Relaxed crystal structures

Ag3SbS3 (R3c), relaxed in PBEsol:
{"group": "R3c", "cell": {"a": 10.64, "c": 9.128}, "sites": [["Sb", "6a", 0, 0, 0], ["Ag", "18b", 0.2496, 0.2818, 0.1791], ["S", "18b", 0.2292, 0.103, 0.3539]]}

Ag3SbS4 (R3c), relaxed in r2SCAN:
{"group": "R3c", "cell": {"a": 10.095, "c": 12.654}, "sites": [["Sb", "6a", 0, 0, 0.192], ["S", "6a", 0, 0, 0.0052], ["S", "18b", -0.0349, 0.7605, 0.2479], ["Ag", "18b", 0.0023, 0.249, 0.9515]]}

Ag3SbS4 (R3c), relaxed in r2SCAN:
{"group": "R3c", "cell": {"a": 9.923, "c": 12.372}, "sites": [["Sb", "6a", 0, 0, 0.196], ["S", "6a", 0, 0, 0.0055], ["S", "18b", 0.0516, 0.8078, 0.2638], ["Ag", "18b", 0.279, 0.1635, 0.9218]]}

Ag3SbS4 (P3121), relaxed in r2SCAN:
{"group": "P3_121", "cell": {"a": 6.38, "c": 15.811}, "sites": [["Sb", "3a", 0.5885, 0, "1/3"], ["Ag", "3b", 0.5211, 0, "5/6"], ["Ag", "6c", 0.3191, 0.3311, 0.2389], ["S", "6c", 0.0248, 0.3724, 0.0188], ["S", "6c", 0.6431, 0.6012, 0.1226]]}

Ag3SbS4 (Cc), relaxed in r2SCAN:
{"group": "Cc", "cell": {"a": 9.869, "b": 10.324, "c": 7.213, "beta": 88.94}, "sites": [["Sb", "4a", 0.0575, 0.818, 0.681], ["S", "4a", -0.0122, 0.7217, 0.9666], ["S", "4a", 0.1333, 0.646, 0.492], ["S", "4a", 0.8566, 0.8901, 0.5387], ["S", "4a", 0.2253, 0.9789, 0.7441], ["Ag", "4a", 0.1783, 0.7795, 0.188], ["Ag", "4a", 0.8689, 0.8792, 0.1913], ["Ag", "4a", 0.9144, 0.4768, 0.9962]]}

Ag3SbS4 (P-43m), relaxed in r2SCAN:
{"group": "P-43m", "cell": {"a": 5.789}, "sites": [["Sb", "1a", 0, 0, 0], ["Ag", "3c", 0, 0.5, 0.5], ["S", "4e", 0.2376, 0.2376, 0.2376]]}
